Relaxed structures from a DFT study of these cases:
- a Si dangling bond (backed by three Si, a centre of the Pb family) with added H near the interface of SiO2 on Si0.75Ge0.25(110) strained to Si
- a Si dangling bond (backed by three Si, a centre of the Pb family) near the interface of SiO2 on Si0.75Ge0.25(110) strained to Si

They can include metastable forms and reference structures, such as a clean host or a free molecule. Learned potentials proposed many of the starting structures, and made any amorphous part.

A periodic cell (Ge24H7O73Si128, charge -1), relaxed in r2SCAN:
232
Lattice="10.8886 0 0 0 11.5491 0 -0.1192 0.8476 31.2664" pbc="T T T"
Si 1.506 4.095 0.546
Si 1.49 0.322 0.616
Si 7.929 2.155 0.627
Si 7.966 6.074 0.631
Si 2.859 6.036 0.677
Si 1.456 7.897 0.653
Si 2.72 9.877 0.702
Si 6.628 0.21 0.844
Si 2.898 2.2 0.768
Si 6.682 4.131 0.831
Si 6.711 8.032 0.844
Si 8.074 9.932 0.805
Si 9.487 2.195 2.449
Si 0.003 0.299 2.5
Si 0.013 4.113 2.45
Si 9.491 6.018 2.464
Ge 0.011 7.945 2.571
Si 9.537 9.92 2.618
Si 4.024 6.041 2.707
Si 3.982 9.898 2.688
Si 5.34 0.238 2.771
Si 4.045 2.177 2.779
Ge 5.401 4.118 2.803
Ge 5.392 7.99 2.793
Si 8.138 2.174 4.449
Si 1.248 0.272 4.527
Si 1.274 4.152 4.479
Si 8.193 6.036 4.491
Si 6.772 0.273 4.606
Ge 2.613 2.199 4.634
Si 2.659 6.035 4.594
Si 1.297 7.935 4.609
Ge 2.64 9.893 4.631
Ge 8.181 9.896 4.596
Si 6.851 4.121 4.654
Si 6.822 7.941 4.67
Si -0.021 0.247 6.491
Ge 9.434 2.142 6.462
Si 5.461 4.134 6.55
Ge 10.83 4.116 6.468
Si 4.075 6.036 6.49
Si 9.491 6.08 6.455
Si 10.854 7.972 6.541
Si 5.455 0.248 6.554
Ge 4.067 2.197 6.587
Si 5.428 7.959 6.567
Si 4.077 9.889 6.559
Si 9.532 9.903 6.56
Si 1.29 4.064 8.449
Ge 2.63 6.002 8.395
Ge 8.118 6.05 8.417
Ge 1.348 0.256 8.46
Si 6.785 0.257 8.481
Si 2.692 2.21 8.529
Si 8.108 2.178 8.458
Si 6.771 4.098 8.482
Si 1.325 7.99 8.471
Si 6.805 8.033 8.473
Si 2.729 9.854 8.496
Si 8.167 9.917 8.474
Si 9.48 2.181 10.384
Si -0.017 4.071 10.405
Si 3.8 5.735 10.402
Ge 9.541 6.055 10.392
H 4.752 7.011 10.412
Si 0.015 8.014 10.427
Si 9.514 9.901 10.407
Si -0.028 11.814 10.433
Ge 5.402 11.811 10.438
Si 4.002 2.189 10.461
Ge 5.433 4.056 10.452
Si 5.716 8.352 10.485
Si 4.017 9.903 10.463
Si 8.126 2.191 12.316
Si 2.68 2.182 12.395
Si 1.286 4.065 12.366
Si 6.786 4.103 12.409
Ge 2.608 6.025 12.401
Ge 8.143 6.05 12.385
Si 1.303 8.022 12.398
Si 2.708 9.887 12.417
Ge 8.208 9.93 12.411
Si 1.356 11.801 12.356
Si 6.781 11.832 12.392
Si 6.816 8.029 12.478
Si 4.064 2.178 14.3
Ge 9.507 2.208 14.257
Si -0.008 4.138 14.313
Si 5.434 4.079 14.327
Ge 4.121 6.077 14.319
Si 9.544 6.068 14.311
Si 5.433 11.834 14.317
Si -0.018 7.989 14.357
Si 5.441 8.044 14.396
Si 4.045 9.928 14.383
Si 9.53 9.896 14.399
Ge 0.052 11.802 14.36
Si 1.47 4.109 16.151
Ge 8.092 6.066 16.201
Si 2.8 2.184 16.269
Ge 8.2 2.192 16.28
Si 6.752 4.103 16.262
Si 2.75 6.041 16.255
Si 8.097 9.919 16.267
Si 6.76 11.829 16.257
Si 1.381 11.869 16.346
Ge 1.328 7.979 16.355
Si 6.707 8.033 16.389
Si 2.726 9.932 16.374
Si 0.205 4.204 18.067
Si 9.536 5.95 18.055
Si 4.134 2.192 18.22
Si 9.678 2.336 18.177
Si 5.461 4.12 18.234
Si 4.048 5.995 18.195
Si 10.685 7.984 18.244
Si 9.428 9.979 18.171
Si 5.463 11.801 18.214
Si -0.018 11.824 18.263
Si 5.301 7.954 18.359
Si 4.012 9.98 18.379
H 3.212 2.184 19.397
O 8.653 2.765 19.404
O 8.631 5.519 19.377
O 1.052 4.342 19.497
O 6.451 11.739 19.539
O 6.406 4.126 19.597
O 3.114 5.998 19.557
O 8.553 10.112 19.575
O 0.863 11.6 19.643
O 6.111 7.679 19.798
O 3.133 10.273 19.763
Si 7.984 4.143 19.94
Si 1.924 5.349 20.425
Si 0.29 7.932 20.524
Si 7.443 10.867 20.464
Si 1.782 10.655 20.585
O 1.028 6.56 21.015
O 1.08 9.264 21.016
H 9.855 7.958 21.179
Si 6.121 8.199 21.321
O 6.664 9.724 21.311
O 8.268 4.14 21.509
O 8.099 11.901 21.521
O 2.523 4.525 21.67
O 4.64 8.229 21.997
O 1.99 11.468 21.96
O 6.996 7.222 22.299
O 3.123 2.114 22.597
O 4.975 3.999 22.584
Si 3.378 3.705 22.737
Si 7.716 0.843 23.011
O 6.623 2.024 23.018
Si 8.741 4.61 22.956
O 9.2 6.171 23.027
Si 2.109 0.988 23.161
O 9.989 3.729 23.453
Si 8.111 7.284 23.489
O 0.731 1.699 23.638
Si 6.102 3.427 23.613
Si 4.456 8.346 23.603
O 8.429 8.878 23.665
O 9.052 1.284 23.78
O 7.392 4.38 23.848
O 7.032 11.176 23.795
O 3.214 9.288 23.979
Si 10.232 2.299 24.179
O 4.129 6.871 24.212
O 5.829 8.934 24.248
O 2.948 4.074 24.267
Si 7.238 9.721 24.416
O 2.702 11.787 24.474
H 0.377 9.221 24.816
O 0.794 10.085 24.822
O 7.827 6.86 25.05
Si 2.393 10.273 24.971
O 5.351 3.282 25.052
Si 3.901 3.81 25.56
Si 3.616 6.707 25.745
O 10.143 2.545 25.786
O 2.012 6.969 25.841
O 7.599 9.927 25.978
O 10.295 7.168 26.112
O 9.084 4.892 26.329
O 4.008 5.244 26.316
Si 8.816 6.486 26.282
O 3.257 2.692 26.514
O 2.863 10.023 26.506
H 6.685 12.265 26.488
O 4.379 7.854 26.577
Si 0.81 7.04 26.921
Si 9.47 3.447 26.952
Si 6.773 10.898 27
O 5.306 10.287 27.182
Si 4.073 9.279 27.284
O 8.13 2.806 27.609
O 8.146 7.048 27.635
O 1.372 1.313 27.783
Si 2.649 2.284 27.942
O 0.881 5.756 27.871
O 1.014 8.308 27.887
O 10.476 3.59 28.214
O 7.478 10.884 28.453
O 9.865 12.035 28.543
O 2.177 3.634 28.71
O 9.685 9.434 28.701
O 3.742 1.486 28.832
Si 0.795 4.468 28.822
O 3.855 8.889 28.842
O 7.378 4.957 28.904
Si 7.452 3.357 28.979
Si 7.426 6.555 28.992
Si 0.539 12.13 28.957
O 5.928 2.841 29.057
O 5.919 7.152 29.071
Si 0.359 9.187 29.057
O 1.114 10.621 29.116
Si 8.936 10.818 29.096
Si 4.765 7.991 29.849
Si 4.803 2.065 29.909
O 8.306 2.914 30.294
O 8.318 6.982 30.287
O 0.663 1.338 30.383
O 0.553 4.877 30.365
O 0.475 8.516 30.518
O 3.778 6.981 30.643
O 8.871 10.905 30.7
O 5.521 0.903 30.769
H 3.545 10.741 30.828
O 3.996 3.053 30.903
O 5.515 9.002 30.857
H 5.592 5.027 30.976

A periodic cell (Ge24H7O73Si128, net moment 1 μB), relaxed in r2SCAN:
232
Lattice="10.8886 0 0 0 11.5491 0 -0.1192 0.8476 31.2664" pbc="T T T"
Si 1.51 4.099 0.535
Si 1.494 0.325 0.605
Si 7.934 2.16 0.62
Si 7.971 6.079 0.623
Si 1.462 7.901 0.643
Si 2.864 6.04 0.668
Si 2.724 9.882 0.69
Si 6.634 0.214 0.839
Si 2.901 2.204 0.759
Si 6.688 4.136 0.823
Si 6.715 8.036 0.834
Si 8.079 9.936 0.795
Si 9.495 2.201 2.442
Si 0.02 4.12 2.443
Si 0.007 0.304 2.493
Si 9.497 6.024 2.456
Ge 0.017 7.95 2.563
Si 9.543 9.925 2.609
Si 4.03 6.047 2.7
Si 3.986 9.903 2.678
Si 5.344 0.244 2.765
Si 4.051 2.184 2.771
Ge 5.406 4.124 2.795
Ge 5.396 7.996 2.784
Si 8.149 2.183 4.443
Si 1.251 0.278 4.522
Si 1.282 4.157 4.476
Si 8.199 6.042 4.484
Si 6.778 0.281 4.599
Ge 2.62 2.205 4.628
Si 6.856 4.126 4.646
Si 2.668 6.044 4.59
Si 1.302 7.942 4.601
Ge 2.645 9.901 4.622
Ge 8.186 9.903 4.588
Si 6.825 7.946 4.661
Si -0.019 0.254 6.487
Si 5.459 0.256 6.548
Ge 9.444 2.15 6.457
Si 5.468 4.138 6.542
Ge 10.837 4.126 6.462
Si 4.084 6.037 6.489
Si 9.496 6.085 6.452
Si 10.862 7.978 6.537
Si 4.081 9.898 6.55
Ge 4.073 2.203 6.58
Si 5.431 7.971 6.561
Si 9.537 9.905 6.551
Si 1.289 4.066 8.445
Ge 2.641 6.008 8.398
Ge 8.129 6.059 8.417
Ge 1.348 0.26 8.46
Si 6.788 0.266 8.478
Si 2.7 2.213 8.522
Si 8.12 2.188 8.456
Si 6.774 4.105 8.477
Si 1.328 7.994 8.471
Si 6.811 8.041 8.468
Si 2.738 9.862 8.487
Si 8.182 9.928 8.467
Si 9.482 2.182 10.387
Si -0.017 4.075 10.405
Si 3.809 5.736 10.413
Ge 9.544 6.057 10.394
H 4.765 7.005 10.42
Si 0.015 8.017 10.427
Si 9.519 9.905 10.408
Si -0.026 11.82 10.433
Ge 5.409 11.819 10.439
Si 4.003 2.183 10.461
Ge 5.438 4.055 10.453
Si 5.7 8.338 10.482
Si 4.017 9.907 10.464
Si 8.13 2.193 12.322
Si 2.68 2.182 12.399
Si 1.28 4.065 12.374
Si 6.783 4.101 12.418
Ge 2.611 6.027 12.409
Ge 8.144 6.052 12.384
Si 1.3 8.02 12.404
Si 2.709 9.89 12.423
Ge 8.21 9.935 12.413
Si 1.349 11.8 12.361
Si 6.777 11.836 12.4
Si 6.814 8.03 12.485
Si 4.058 2.17 14.308
Ge 9.502 2.203 14.267
Si -0.015 4.133 14.321
Si 5.429 4.07 14.336
Ge 4.113 6.066 14.331
Si 9.533 6.062 14.316
Si 5.424 11.828 14.324
Si -0.023 7.981 14.362
Si 5.43 8.04 14.398
Si 4.035 9.924 14.392
Si 9.519 9.885 14.403
Ge 0.041 11.795 14.364
Si 1.461 4.099 16.16
Ge 8.082 6.055 16.206
Si 2.79 2.174 16.275
Ge 8.192 2.185 16.287
Si 6.743 4.092 16.275
Si 2.737 6.035 16.265
Si 8.086 9.911 16.271
Si 6.751 11.822 16.264
Ge 1.316 7.973 16.367
Si 6.697 8.021 16.393
Si 2.717 9.925 16.382
Si 1.369 11.859 16.352
Si 0.194 4.196 18.078
Si 9.525 5.944 18.062
Si 4.121 2.183 18.228
Si 9.669 2.328 18.188
Si 5.447 4.112 18.248
Si 4.037 5.991 18.207
Si 9.417 9.97 18.179
Si 5.454 11.795 18.223
Si 10.675 7.976 18.257
Si -0.029 11.815 18.272
Si 5.294 7.946 18.369
Si 4.005 9.972 18.388
H 3.193 2.173 19.399
O 8.633 2.758 19.4
O 8.609 5.511 19.371
O 1.045 4.338 19.501
O 6.448 11.736 19.538
O 6.392 4.117 19.607
O 3.096 6 19.559
O 8.538 10.102 19.574
O 0.857 11.587 19.643
O 6.11 7.676 19.799
O 3.124 10.263 19.765
Si 7.971 4.136 19.949
Si 1.915 5.343 20.436
Si 0.281 7.926 20.541
Si 7.435 10.864 20.471
Si 1.776 10.648 20.594
O 1.013 6.55 21.023
O 1.075 9.258 21.022
H 9.842 7.958 21.183
Si 6.116 8.194 21.326
O 6.651 9.722 21.31
O 8.274 4.136 21.51
O 8.098 11.899 21.519
O 2.524 4.518 21.672
O 4.634 8.22 21.995
O 1.988 11.468 21.96
O 6.997 7.219 22.296
O 3.128 2.11 22.595
O 4.977 3.998 22.584
Si 3.381 3.7 22.741
Si 7.719 0.844 23.012
O 6.628 2.027 23.013
Si 8.745 4.61 22.96
O 9.202 6.172 23.022
Si 2.112 0.988 23.164
O 9.994 3.73 23.454
Si 8.111 7.284 23.488
O 0.735 1.7 23.636
Si 6.105 3.427 23.613
Si 4.452 8.343 23.603
O 8.427 8.878 23.66
O 9.058 1.283 23.774
O 7.394 4.382 23.847
O 7.033 11.177 23.793
O 3.209 9.283 23.977
Si 10.237 2.299 24.178
O 4.133 6.868 24.213
O 5.827 8.936 24.24
O 2.951 4.07 24.269
Si 7.236 9.721 24.413
O 2.705 11.783 24.474
H 0.367 9.228 24.83
O 0.791 10.088 24.821
O 7.83 6.861 25.049
Si 2.39 10.27 24.97
O 5.355 3.28 25.052
Si 3.907 3.809 25.562
Si 3.622 6.706 25.747
O 10.147 2.543 25.785
O 2.019 6.97 25.843
O 7.593 9.926 25.977
O 10.301 7.17 26.109
O 9.09 4.893 26.327
O 4.013 5.243 26.318
Si 8.823 6.487 26.278
H 6.684 0.718 26.486
O 3.264 2.692 26.517
O 2.86 10.017 26.505
O 4.386 7.854 26.578
Si 9.474 3.447 26.947
Si 0.815 7.04 26.919
Si 6.77 10.9 26.996
O 5.303 10.292 27.186
Si 4.074 9.279 27.281
O 8.133 2.808 27.606
O 8.153 7.048 27.633
O 1.376 1.313 27.782
Si 2.652 2.284 27.942
O 0.884 5.756 27.87
O 1.017 8.306 27.889
O 10.478 3.588 28.213
O 7.477 10.886 28.451
O 9.866 12.037 28.539
O 2.179 3.631 28.716
O 9.685 9.434 28.699
O 3.742 1.486 28.838
Si 0.797 4.467 28.817
O 3.855 8.889 28.841
O 7.385 4.959 28.913
Si 7.457 3.36 28.974
Si 7.434 6.558 28.987
Si 0.54 12.131 28.951
O 5.933 2.845 29.058
O 5.928 7.156 29.073
Si 0.359 9.188 29.053
O 1.113 10.622 29.122
Si 8.937 10.82 29.087
Si 4.77 7.994 29.842
Si 4.807 2.067 29.905
O 8.31 2.912 30.292
O 8.326 6.987 30.284
O 0.661 1.341 30.38
O 0.553 4.88 30.362
O 0.474 8.518 30.518
O 3.788 6.981 30.644
O 8.875 10.909 30.695
O 5.526 0.907 30.77
H 3.554 10.746 30.821
O 4.006 3.056 30.906
O 5.515 9.007 30.856
H 5.592 5.032 30.974

A periodic cell (Ge24H7O73Si128, charge +1), relaxed in r2SCAN:
232
Lattice="10.8886 0 0 0 11.5491 0 -0.1192 0.8476 31.2664" pbc="T T T"
Si 1.511 4.098 0.531
Si 1.495 0.324 0.599
Si 7.934 2.159 0.617
Si 7.969 6.077 0.62
Si 1.465 7.901 0.637
Si 2.864 6.038 0.664
Si 2.726 9.882 0.684
Si 6.635 0.213 0.838
Si 2.901 2.204 0.755
Si 6.686 4.133 0.82
Si 6.716 8.035 0.829
Si 8.079 9.935 0.789
Si 9.498 2.202 2.439
Si 0.022 4.12 2.442
Si 0.007 0.304 2.488
Si 9.499 6.024 2.453
Ge 0.019 7.95 2.558
Si 9.545 9.924 2.604
Si 4.032 6.047 2.697
Si 3.988 9.904 2.674
Si 5.346 0.246 2.766
Si 4.05 2.182 2.771
Ge 5.405 4.122 2.792
Ge 5.396 7.996 2.779
Si 8.159 2.189 4.443
Si 1.245 0.276 4.52
Si 1.287 4.159 4.474
Si 8.201 6.042 4.48
Si 6.784 0.287 4.598
Ge 2.618 2.202 4.626
Si 6.859 4.126 4.64
Si 2.67 6.048 4.587
Si 1.301 7.942 4.596
Ge 2.642 9.903 4.615
Ge 8.186 9.904 4.582
Si 6.827 7.945 4.654
Si 5.46 0.259 6.542
Si 10.862 0.252 6.485
Ge 9.456 2.16 6.46
Si 5.472 4.135 6.536
Ge 10.853 4.139 6.468
Si 4.095 6.037 6.482
Si 9.492 6.084 6.454
Si 10.861 7.975 6.533
Si 4.081 9.904 6.539
Si 9.532 9.898 6.545
Ge 4.073 2.204 6.574
Si 5.431 7.981 6.552
Ge 2.665 6.032 8.401
Ge 8.13 6.06 8.425
Ge 1.337 0.261 8.459
Si 6.792 0.273 8.472
Si 2.703 2.205 8.516
Si 8.129 2.196 8.459
Si 1.303 4.072 8.46
Si 6.769 4.105 8.475
Si 1.321 8 8.471
Si 6.812 8.047 8.463
Si 2.733 9.867 8.471
Si 8.192 9.94 8.47
Si 9.483 2.184 10.392
Si -0.016 4.08 10.409
Si 3.847 5.76 10.423
Ge 9.545 6.06 10.398
H 5.006 6.832 10.373
Si 0.014 8.019 10.432
Si 9.524 9.909 10.412
Si -0.025 11.825 10.437
Ge 5.426 11.79 10.443
Si 3.989 2.138 10.466
Ge 5.435 4.017 10.459
Si 5.644 8.275 10.485
Si 3.984 9.883 10.468
Si 8.136 2.194 12.327
Si 2.68 2.176 12.411
Si 1.296 4.077 12.367
Si 6.777 4.093 12.431
Ge 8.142 6.046 12.383
Ge 2.638 6.059 12.424
Si 1.29 8.027 12.414
Si 2.701 9.897 12.444
Ge 8.206 9.935 12.409
Si 1.336 11.803 12.371
Si 6.776 11.837 12.415
Si 6.804 8.02 12.499
Si 4.055 2.167 14.321
Ge 9.51 2.209 14.27
Si -0.002 4.141 14.319
Si 9.524 6.057 14.321
Si 5.421 11.825 14.337
Si 5.429 4.062 14.353
Ge 4.119 6.061 14.358
Si -0.029 7.975 14.373
Si 5.425 8.042 14.417
Si 4.029 9.925 14.409
Si 9.504 9.872 14.406
Ge 0.025 11.787 14.371
Si 1.457 4.097 16.17
Ge 8.08 6.05 16.215
Si 2.781 2.168 16.283
Ge 8.199 2.188 16.293
Si 6.74 4.088 16.293
Si 2.728 6.034 16.28
Si 8.08 9.908 16.279
Si 6.753 11.824 16.271
Ge 1.306 7.97 16.383
Si 6.697 8.016 16.407
Si 2.709 9.922 16.396
Si 1.356 11.852 16.36
Si 0.19 4.193 18.092
Si 9.52 5.94 18.074
Si 4.112 2.177 18.238
Si 9.667 2.324 18.203
Si 4.032 5.99 18.224
Si 9.413 9.965 18.191
Si 5.452 11.795 18.231
Si 5.438 4.107 18.265
Si 10.669 7.972 18.274
Si -0.035 11.809 18.287
Si 5.291 7.942 18.385
Si 4.005 9.97 18.4
H 3.178 2.161 19.404
O 8.618 2.756 19.398
O 8.59 5.507 19.367
O 1.048 4.335 19.505
O 6.449 11.738 19.539
O 6.381 4.11 19.622
O 3.084 6.006 19.565
O 8.525 10.096 19.575
O 0.859 11.577 19.647
O 6.109 7.673 19.806
O 3.126 10.265 19.771
Si 7.962 4.132 19.961
Si 1.912 5.34 20.451
Si 7.429 10.863 20.481
Si 0.279 7.923 20.562
Si 1.78 10.646 20.608
O 1.002 6.541 21.034
O 1.083 9.251 21.028
H 9.838 7.964 21.195
Si 6.112 8.193 21.338
O 6.64 9.723 21.311
O 8.286 4.135 21.514
O 8.098 11.898 21.521
O 2.529 4.514 21.677
O 4.627 8.215 21.999
O 1.99 11.469 21.966
O 6.997 7.218 22.3
O 3.134 2.107 22.597
O 4.981 3.998 22.588
Si 3.387 3.697 22.75
Si 7.723 0.845 23.017
O 6.633 2.029 23.013
Si 8.75 4.611 22.968
O 9.203 6.175 23.024
Si 2.117 0.989 23.173
O 9.999 3.731 23.46
Si 8.111 7.285 23.495
O 0.741 1.703 23.639
Si 6.109 3.426 23.619
Si 4.447 8.341 23.609
O 8.424 8.879 23.665
O 9.064 1.284 23.773
O 7.397 4.383 23.849
O 7.035 11.178 23.795
O 3.202 9.28 23.98
Si 10.241 2.299 24.182
O 4.133 6.865 24.218
O 5.823 8.938 24.239
O 2.955 4.066 24.276
Si 7.232 9.722 24.418
O 2.709 11.781 24.48
H 0.356 9.238 24.846
O 0.787 10.095 24.822
Si 2.387 10.269 24.974
O 5.36 3.277 25.057
O 7.83 6.859 25.053
Si 3.913 3.808 25.569
O 10.15 2.539 25.789
Si 3.626 6.703 25.753
O 2.022 6.965 25.85
O 7.585 9.925 25.983
O 10.303 7.168 26.112
O 9.092 4.89 26.33
O 4.019 5.241 26.325
Si 8.825 6.485 26.28
H 6.679 0.72 26.492
O 3.27 2.692 26.525
O 2.855 10.013 26.51
O 4.388 7.853 26.583
Si 9.475 3.444 26.948
Si 0.817 7.037 26.921
Si 6.763 10.901 27.001
O 5.297 10.294 27.198
Si 4.07 9.278 27.284
O 8.133 2.806 27.607
O 8.157 7.044 27.636
O 1.377 1.311 27.783
Si 2.652 2.283 27.945
O 0.882 5.755 27.877
O 1.016 8.304 27.893
O 10.476 3.584 28.218
O 7.472 10.887 28.457
O 9.864 12.036 28.539
O 2.176 3.627 28.726
O 9.682 9.433 28.702
O 3.737 1.483 28.848
Si 0.795 4.464 28.818
O 3.85 8.884 28.845
O 7.385 4.956 28.926
Si 0.538 12.129 28.949
Si 7.458 3.356 28.973
Si 7.437 6.555 28.987
O 5.936 2.84 29.064
O 5.932 7.155 29.08
Si 0.356 9.187 29.052
O 1.11 10.621 29.13
Si 8.935 10.819 29.085
Si 4.769 7.992 29.84
Si 4.808 2.064 29.907
O 8.311 2.908 30.294
O 8.329 6.985 30.288
O 0.657 1.341 30.381
O 0.549 4.876 30.367
O 0.471 8.517 30.521
O 3.793 6.976 30.649
O 8.877 10.91 30.696
O 5.522 0.904 30.777
H 3.562 10.745 30.82
O 4.013 3.055 30.914
O 5.509 9.006 30.861
H 5.585 5.032 30.978

A periodic cell (Ge24H7O73Si128, charge +1), relaxed in r2SCAN:
232
Lattice="10.8886 0 0 0 11.5491 0 -0.1192 0.8476 31.2664" pbc="T T T"
Si 1.51 4.098 0.527
Si 1.495 0.322 0.598
Si 7.934 2.158 0.615
Si 7.969 6.076 0.62
Si 1.466 7.9 0.633
Si 2.866 6.036 0.652
Si 2.728 9.881 0.684
Si 6.634 0.212 0.839
Si 2.9 2.203 0.753
Si 6.685 4.133 0.818
Si 6.713 8.035 0.833
Si 8.078 9.933 0.789
Si 9.5 2.199 2.434
Si 0.022 4.117 2.438
Si 0.009 0.3 2.489
Si 9.5 6.025 2.451
Ge 0.021 7.95 2.553
Si 9.543 9.924 2.603
Si 4.031 6.051 2.684
Si 3.982 9.909 2.678
Si 5.345 0.247 2.767
Si 4.044 2.183 2.771
Ge 5.404 4.12 2.791
Ge 5.395 7.997 2.785
Si 8.167 2.183 4.44
Si 1.232 0.281 4.529
Si 1.287 4.159 4.469
Si 8.202 6.039 4.475
Si 6.78 0.29 4.6
Ge 2.62 2.197 4.632
Si 6.865 4.122 4.634
Si 2.666 6.048 4.566
Si 1.295 7.95 4.591
Ge 2.642 9.904 4.625
Ge 8.18 9.904 4.578
Si 6.823 7.946 4.662
Si 9.498 6.094 6.444
Si 10.849 0.247 6.506
Si 5.465 0.253 6.549
Ge 9.447 2.187 6.474
Ge -0.022 4.148 6.47
Si 5.479 4.133 6.524
Si 4.095 6.032 6.451
Si 10.852 7.99 6.526
Ge 4.076 2.205 6.581
Si 5.436 7.97 6.562
Si 4.079 9.903 6.551
Si 9.501 9.908 6.557
Ge 2.69 5.994 8.363
Ge 8.145 6.069 8.41
Si 1.331 7.973 8.436
Ge 1.341 0.245 8.472
Si 6.786 0.285 8.489
Si 2.699 2.193 8.52
Si 8.111 2.207 8.478
Si 1.317 4.071 8.46
Si 6.741 4.154 8.488
Si 6.776 8.02 8.504
Si 2.751 9.839 8.497
Si 8.167 9.908 8.493
Ge 5.411 0.303 10.445
Si 9.484 2.202 10.393
Si -0.005 4.088 10.41
Ge 9.544 6.069 10.4
Si 3.819 6.457 10.434
H 2.863 7.686 10.425
Si 0.059 7.992 10.435
Si 9.53 9.891 10.418
Si -0.031 11.813 10.44
Si 3.985 2.254 10.468
Ge 5.376 4.176 10.457
Si 5.529 8.049 10.485
Si 4.056 9.887 10.47
Si 8.114 2.212 12.309
Si 2.676 2.161 12.411
Si 1.304 4.064 12.371
Si 6.746 4.148 12.42
Ge 8.156 6.062 12.4
Si 2.719 9.864 12.424
Ge 8.184 9.914 12.397
Si 1.343 11.783 12.361
Si 6.77 11.854 12.402
Ge 2.655 6.006 12.475
Si 1.304 7.993 12.453
Si 6.775 8.008 12.464
Si 4.056 2.169 14.319
Ge 9.496 2.235 14.257
Si 0.005 4.151 14.321
Si 9.532 6.07 14.334
Si 5.423 11.823 14.335
Si 5.434 4.063 14.369
Ge 4.117 6.056 14.399
Si -0.039 7.995 14.382
Si 5.429 8.035 14.409
Si 4.028 9.922 14.402
Si 9.477 9.888 14.402
Ge 0.015 11.789 14.354
Si 1.457 4.097 16.174
Ge 8.078 6.05 16.218
Si 2.781 2.167 16.282
Ge 8.208 2.184 16.294
Si 6.749 4.083 16.301
Si 2.719 6.036 16.308
Si 8.073 9.912 16.286
Si 6.75 11.829 16.271
Si 1.345 11.858 16.35
Ge 1.299 7.979 16.388
Si 6.693 8.017 16.402
Si 2.706 9.927 16.389
Si 0.192 4.195 18.096
Si 9.519 5.942 18.077
Si 4.108 2.18 18.241
Si 9.671 2.324 18.207
Si 4.03 5.993 18.242
Si 9.41 9.968 18.195
Si 5.449 11.8 18.231
Si 5.438 4.108 18.268
Si 10.666 7.975 18.281
Si -0.034 11.81 18.286
Si 5.29 7.946 18.381
Si 4.002 9.974 18.395
H 3.173 2.163 19.406
O 8.614 2.753 19.396
O 8.591 5.505 19.372
O 1.056 4.346 19.505
O 6.446 11.74 19.538
O 6.379 4.109 19.627
O 3.106 6.003 19.6
O 8.526 10.101 19.582
O 0.866 11.579 19.642
O 6.111 7.685 19.803
O 3.129 10.263 19.771
Si 7.961 4.129 19.963
Si 1.914 5.343 20.463
Si 7.427 10.869 20.483
Si 0.277 7.928 20.567
Si 1.782 10.648 20.606
O 1.002 6.547 21.039
O 1.082 9.256 21.03
H 9.838 7.97 21.206
Si 6.112 8.198 21.336
O 6.638 9.729 21.315
O 8.288 4.128 21.515
O 8.093 11.905 21.522
O 2.511 4.511 21.694
O 4.628 8.216 21.998
O 1.992 11.473 21.963
O 6.998 7.221 22.296
O 3.135 2.108 22.607
O 4.975 4.003 22.595
Si 3.382 3.698 22.76
Si 7.718 0.849 23.019
O 6.627 2.031 23.018
Si 8.75 4.612 22.967
O 9.202 6.175 23.021
Si 2.115 0.989 23.173
O 9.998 3.735 23.465
Si 8.112 7.286 23.491
O 0.737 1.703 23.637
Si 6.106 3.431 23.621
Si 4.449 8.341 23.608
O 8.425 8.88 23.662
O 9.059 1.288 23.775
O 7.395 4.388 23.848
O 7.034 11.18 23.797
O 3.204 9.279 23.98
Si 10.24 2.3 24.182
O 4.136 6.865 24.219
O 5.825 8.937 24.238
O 2.953 4.067 24.287
Si 7.234 9.723 24.416
O 2.702 11.779 24.481
H 0.358 9.226 24.827
O 0.784 10.085 24.82
Si 2.384 10.265 24.972
O 5.361 3.283 25.063
O 7.832 6.861 25.051
Si 3.914 3.811 25.576
O 10.15 2.538 25.79
Si 3.628 6.706 25.754
O 2.024 6.968 25.848
O 7.588 9.925 25.981
O 10.305 7.167 26.109
O 9.091 4.89 26.328
O 4.02 5.245 26.331
Si 8.827 6.485 26.276
H 6.691 0.723 26.491
O 3.274 2.693 26.533
O 2.85 10.013 26.509
O 4.389 7.857 26.583
Si 9.475 3.445 26.946
Si 0.818 7.037 26.919
Si 6.766 10.903 26.997
O 5.295 10.304 27.185
Si 4.071 9.284 27.279
O 8.131 2.808 27.606
O 8.16 7.044 27.635
O 1.375 1.311 27.785
Si 2.651 2.282 27.95
O 0.887 5.754 27.873
O 1.017 8.302 27.893
O 10.474 3.586 28.218
O 7.469 10.882 28.456
O 9.861 12.034 28.538
O 2.175 3.625 28.732
O 9.681 9.431 28.702
Si 0.794 4.465 28.817
O 3.856 8.896 28.842
O 3.734 1.481 28.853
O 7.381 4.958 28.926
Si 0.535 12.128 28.949
Si 7.457 3.358 28.971
Si 7.436 6.557 28.984
Si 0.355 9.186 29.05
O 5.935 2.838 29.064
O 5.933 7.16 29.074
O 1.109 10.62 29.129
Si 8.932 10.817 29.083
Si 4.769 7.994 29.834
Si 4.808 2.063 29.907
O 8.31 2.91 30.293
O 8.325 6.987 30.288
O 0.653 1.337 30.383
O 0.545 4.878 30.365
O 0.472 8.516 30.518
O 3.786 6.974 30.63
O 8.874 10.909 30.695
O 5.522 0.902 30.777
H 3.565 10.747 30.821
O 4.016 3.055 30.916
O 5.504 8.999 30.866
H 5.586 5.032 30.974
